Relaxed structures: Zn0.3125Cd0.6875Se/Hg0.5625Cd0.4375S0.4375Se0.5625 on InP(001)

Each layer is strained to the substrate's lattice, and an alloy is one quasirandom cell.

Bulk Hg0.5625Cd0.4375S0.4375Se0.5625, strained in its (001) plane (7 Cd, 9 Hg, 7 S and 9 Se atoms), relaxed in r2SCAN+rVV10:
32
Lattice="8.3226 0 0 0 8.3226 0 0 0 12.4889" pbc="T T T"
Hg 8.311 4.094 0.663
Cd 0.059 0.063 0.775
Hg 4.174 4.153 0.756
Cd 4.098 0.006 0.856
S 2.05 0.009 2.335
Se 6.267 0.028 2.344
Se 2.049 4.156 2.347
Se 6.275 4.142 2.372
Hg 2.036 2.022 3.917
Hg 2.024 6.304 3.898
Cd 6.307 2.074 3.997
Hg 6.296 6.251 3.972
Se 4.157 2.037 5.5
S 0.02 2.059 5.497
S 0.024 6.271 5.503
Se 4.136 6.276 5.516
Hg 0.052 4.169 6.942
Hg -0.001 0.001 7.031
Hg 4.101 4.148 7.092
Cd 4.157 0.006 7.172
S 2.051 0.034 8.575
S 6.265 0.018 8.575
S 2.031 4.136 8.585
Se 6.284 4.14 8.598
Hg 2.079 6.241 10.021
Cd 2.015 2.085 10.083
Cd 6.251 6.308 10.08
Cd 6.303 2.009 10.157
S 0.022 2.03 11.656
Se 4.137 2.034 11.653
Se 0.008 6.283 11.68
Se 4.158 6.284 11.674

A superlattice of the two layers (25 Cd, 14 Hg, 10 S, 38 Se and 9 Zn atoms), relaxed in r2SCAN:
96
Lattice="8.3226 0 0 0 8.3226 0 0 0 36.9528" pbc="T T T"
Zn 8.288 0.024 0.691
Zn 8.291 4.136 0.67
Cd 4.19 4.157 0.742
Zn 4.191 0.027 0.776
Se 2.061 0.004 2.013
Se 6.256 0.094 2.146
Se 1.948 4.169 2.095
Se 6.367 4.062 2.221
Cd 2.058 2.062 3.65
Cd 2.045 6.274 3.649
Zn 6.27 2.059 3.654
Cd 6.262 6.258 3.698
Se 4.266 2.081 5.1
Se 8.218 2.064 5.151
Se 0.019 6.234 5.31
Se 4.129 6.237 5.255
Cd 0.014 0.043 6.827
Cd 4.134 0.051 6.798
Cd 0.018 4.093 6.837
Cd 4.138 4.105 6.808
Se 6.235 0.003 8.375
Se 6.233 4.154 8.4
Se 2.072 0.11 8.468
Se 2.085 4.032 8.495
Zn 2.058 2.055 9.967
Cd 6.273 2.066 9.99
Cd 2.06 6.245 9.968
Cd 6.278 6.253 9.973
Se 4.055 1.974 11.403
Se 0.114 2.085 11.503
Se 4.178 6.339 11.538
Se 8.32 6.231 11.636
Zn 0.024 0.036 12.909
Zn 4.173 0.039 12.905
Zn 0.017 4.117 12.936
Cd 4.182 4.11 12.936
Se 2.099 0.012 14.239
Se 6.254 0.135 14.274
Se 6.368 4.043 14.417
Se 1.984 4.159 14.368
Cd 6.263 6.296 15.815
Cd 2.09 2.047 15.914
Zn 6.275 2.047 15.85
Cd 2.076 6.288 15.892
Se 4.305 2.04 17.342
Se 8.214 1.993 17.363
Se 4.187 6.281 17.448
Se 8.31 6.297 17.47
Hg 8.284 4.109 18.946
Hg 4.207 4.128 18.998
Cd 0.017 0.017 19.124
Cd 4.149 0.032 19.084
S 2.088 0.026 20.58
Se 2.066 4.147 20.587
Se 6.24 0.022 20.686
Se 6.267 4.147 20.68
Hg 2.049 6.304 22.141
Hg 2.042 2.031 22.192
Cd 6.308 2.088 22.313
Hg 6.277 6.236 22.309
Se 4.148 2.042 23.805
S 0.035 2.06 23.796
S 0.051 6.279 23.785
Se 4.112 6.274 23.831
Hg 0.054 4.18 25.239
Hg 0.003 8.321 25.342
Hg 4.1 4.142 25.41
Cd 4.153 0.012 25.48
S 2.053 0.036 26.897
S 6.262 0.022 26.892
S 2.028 4.135 26.899
Se 6.288 4.144 26.91
Hg 2.088 6.235 28.34
Cd 2.021 2.089 28.409
Cd 6.237 6.31 28.405
Cd 6.289 2.014 28.483
S 0.021 2.045 29.974
Se 4.129 2.043 30.006
Se 0.009 6.275 29.988
Se 4.149 6.286 30.018
Hg 8.314 4.101 31.489
Cd 0.081 0.062 31.559
Hg 4.152 4.164 31.612
Cd 4.063 0.007 31.701
Se 6.286 0.025 33.119
S 2.015 0 33.191
Se 6.279 4.148 33.201
Se 2.025 4.179 33.216
Hg 1.966 2.031 34.771
Cd 6.336 2.049 34.785
Hg 1.948 6.312 34.814
Hg 6.352 6.279 34.774
Se 4.166 1.966 36.257
Se 4.17 6.376 36.29
S 8.296 2.071 36.407
S 8.287 6.252 36.463
